Relaxed structures from a DFT study of these cases, among others:
- a top La atom (originally bonded to 9 F) carrying 2 Cl (the surface has 2 F fewer) on LaF3(0001)
- a top La atom (originally bonded to 9 F) carrying 3 Cl (the surface has 3 F fewer) on LaF3(0001)
- the reaction La* + 3 F* → La vacancy + LaF3(g) at a top La atom (originally bonded to 9 F) on LaF3(0001)
- the reaction LaCl3* → La vacancy + LaCl3(g) at a top La atom (originally bonded to 9 F) on LaF3(0001)
- the reaction LaCl2* + F* + HCl(g) → LaCl3* + HF(g) at a top La atom (originally bonded to 9 F) on LaF3(0001)
- the reaction La* + 3 F* + 3 SiCl4(g) → La vacancy + LaCl3(g) + 3 SiFCl3(g) at a top La atom (originally bonded to 9 F) on LaF3(0001)
- the reaction La* + 3 F* + 3 HCl(g) → La vacancy + LaCl3(g) + 3 HF(g) at a top La atom (originally bonded to 9 F) on LaF3(0001)
- the etch reaction LaF3(s) + 3 HCl(g) → LaCl3(g) + 3 HF(g) of bulk LaF3 (P-3c1)

They can include metastable forms and reference structures, such as a clean host or a free molecule. Learned potentials proposed many of the starting structures, and made any amorphous part.

A slab (Cl3F78La27), relaxed in r2SCAN+rVV10 with the first 24 atoms held:
108
Lattice="12.3864 0 0 6.1932 10.727 0 0 0 30" pbc="T T F"
F 9.851 0.834 6.003
F 6.738 0.966 6.004
F 1.99 1.778 6.003
F 3.66 4.408 6.004
F 12.938 4.535 6
F 8.18 5.353 6.004
F 9.845 7.982 6
F 6.738 8.114 6.003
F 14.376 8.937 6
F 10.323 3.577 6.57
F 16.513 7.152 6.57
F 10.322 10.725 6.57
F 0 0 7.025
F 6.193 3.575 7.03
F 12.386 7.151 7.018
La 8.314 2.275 7.205
La 4.007 2.389 7.205
La 12.455 2.486 7.204
La 14.505 5.848 7.205
La 10.198 5.968 7.205
La 6.259 6.062 7.205
La 8.312 9.424 7.204
La 16.392 9.543 7.204
La 12.455 9.638 7.205
F 14.446 3.579 8.003
F 8.261 7.155 8.013
F 14.452 10.72 8.012
F 2.258 0.9 8.415
F 5.839 1.165 8.431
F 10.482 1.502 8.404
F 8.469 4.472 8.406
F 12.027 4.719 8.409
F 4.274 5.083 8.413
F 14.658 8.054 8.408
F 5.844 8.326 8.393
F 10.467 8.684 8.41
F 8.161 2.106 9.606
F 12.662 2.384 9.622
F 3.916 2.616 9.613
F 14.293 5.719 9.605
F 6.479 6 9.584
F 10.22 6.205 9.588
F 8.123 9.32 9.626
F 12.657 9.52 9.622
F 16.387 9.762 9.63
F 4.14 0.035 10.404
F 10.305 3.565 10.402
F 4.135 7.129 10.352
F 6.185 3.575 10.645
La 10.286 1.215 10.83
La 12.366 4.725 10.835
La 4.086 4.769 10.832
La 8.28 4.792 10.814
La 6.188 8.283 10.806
La 14.505 8.35 10.828
La 10.293 8.387 10.833
La 2.101 1.219 10.861
La 6.213 1.165 10.866
F 12.395 7.16 10.916
F 6.194 10.714 10.881
F 8.282 7.164 11.18
F 14.431 3.592 11.308
F 14.447 10.696 11.266
F 10.445 5.689 12.032
F 5.912 5.896 12.043
F 14.661 6.21 12.049
F 4.324 2.217 12.092
F 12.096 2.405 12.091
F 8.273 2.643 12.079
F 16.652 9.163 12.122
F 12.037 9.59 12.102
F 8.516 9.83 12.128
F 6.758 8.127 13.149
F 9.948 0.836 13.165
F 8.199 5.252 13.178
F 6.524 1.051 13.323
F 1.996 1.642 13.291
F 3.87 4.585 13.295
F 12.62 4.875 13.288
F 10.185 8.055 13.299
F 14.233 8.511 13.287
F 10.268 3.468 13.709
F 4.257 7.143 13.866
F 4.076 0.129 13.977
F 6.207 10.703 14.133
F 6.222 3.607 14.171
La 10.309 5.763 14.44
La 6.313 6.047 14.443
La 14.543 6.093 14.433
La 8.314 2.273 14.497
La 12.337 2.433 14.503
La 4.031 2.491 14.489
La 8.322 9.442 14.516
La 16.501 9.494 14.519
La 12.252 9.579 14.489
F 12.365 7.139 14.82
F 14.356 3.736 14.972
F 14.42 10.591 15.043
F 8.373 7.097 15.159
F 6.009 8.382 15.546
F 10.443 1.393 15.574
F 8.543 4.39 15.558
F 11.696 4.394 15.734
F 15.015 7.999 15.726
F 10.364 8.947 15.732
Cl 2.013 1.01 16.295
Cl 5.946 1.299 16.305
Cl 4.344 5.026 16.286

A slab (Cl3F78La27), relaxed in r2SCAN+rVV10 with the first 24 atoms held:
108
Lattice="12.3864 0 0 6.1932 10.727 0 0 0 30" pbc="T T F"
F 9.851 0.834 6.003
F 6.738 0.966 6.004
F 1.99 1.778 6.003
F 3.66 4.408 6.004
F 12.938 4.535 6
F 8.18 5.353 6.004
F 9.845 7.982 6
F 6.738 8.114 6.003
F 14.376 8.937 6
F 10.323 3.577 6.57
F 16.513 7.152 6.57
F 10.322 10.725 6.57
F 0 0 7.025
F 6.193 3.575 7.03
F 12.386 7.151 7.018
La 8.314 2.275 7.205
La 4.007 2.389 7.205
La 12.455 2.486 7.204
La 14.505 5.848 7.205
La 10.198 5.968 7.205
La 6.259 6.062 7.205
La 8.312 9.424 7.204
La 16.392 9.543 7.204
La 12.455 9.638 7.205
F 8.257 0.003 8.011
F 2.068 3.575 8.006
F 8.254 7.149 8.014
F 2.263 0.903 8.419
F 5.838 1.167 8.433
F 10.475 1.511 8.408
F 8.468 4.47 8.409
F 12.04 4.74 8.388
F 4.277 5.083 8.411
F 14.631 8.056 8.395
F 5.845 8.32 8.391
F 10.482 8.659 8.401
F 8.137 2.144 9.629
F 12.664 2.428 9.607
F 3.967 2.616 9.633
F 14.333 5.711 9.611
F 6.456 5.959 9.608
F 10.193 6.171 9.598
F 8.161 9.291 9.606
F 12.649 9.565 9.635
F 16.344 9.753 9.609
F 4.127 0.015 10.429
F 10.327 3.557 10.423
F 16.512 7.155 10.354
F 12.397 7.16 10.744
F 6.193 10.713 10.688
La 10.288 1.198 10.826
F 6.184 3.582 10.807
La 12.383 4.734 10.805
La 4.083 4.796 10.839
La 8.302 4.776 10.829
La 6.206 8.289 10.788
La 10.293 8.365 10.823
La 14.49 8.366 10.814
La 2.087 1.227 10.851
La 6.196 1.154 10.883
F 8.254 0 11.246
F 8.257 7.143 11.152
F 2.074 3.579 11.26
F 4.32 2.116 12.144
F 12.117 2.266 12.08
F 8.357 2.681 12.129
F 10.508 5.7 12.07
F 5.81 5.975 12.095
F 14.629 6.269 12.09
F 16.744 9.242 12.086
F 12.01 9.524 12.148
F 8.386 9.872 12.104
F 12.837 4.553 13.145
F 9.976 0.894 13.209
F 8.162 5.317 13.194
F 9.82 8.028 13.177
F 6.659 8.156 13.182
F 14.418 8.821 13.196
F 2.034 1.58 13.331
F 3.824 4.537 13.318
F 6.588 1.021 13.356
F 10.346 3.601 13.839
F 12.346 7.134 13.875
F 16.46 7.149 14.06
F 18.572 10.725 14.124
F 6.224 3.613 14.201
F 10.324 10.715 14.164
La 16.497 9.518 14.447
La 8.362 2.347 14.537
La 4.082 2.416 14.52
La 12.375 2.463 14.471
La 14.366 5.932 14.471
La 10.245 5.97 14.477
La 6.219 6.059 14.465
La 8.28 9.447 14.473
La 12.46 9.5 14.54
F 14.415 3.598 15.082
F 8.222 7.156 15.233
F 14.559 10.675 15.17
F 12.104 4.919 15.548
F 10.504 1.6 15.63
F 8.551 4.462 15.598
F 14.224 8.004 15.616
F 5.879 8.411 15.577
F 10.628 8.358 15.562
Cl 2.015 0.9 16.337
Cl 6.008 1.295 16.348
Cl 4.32 5.001 16.333
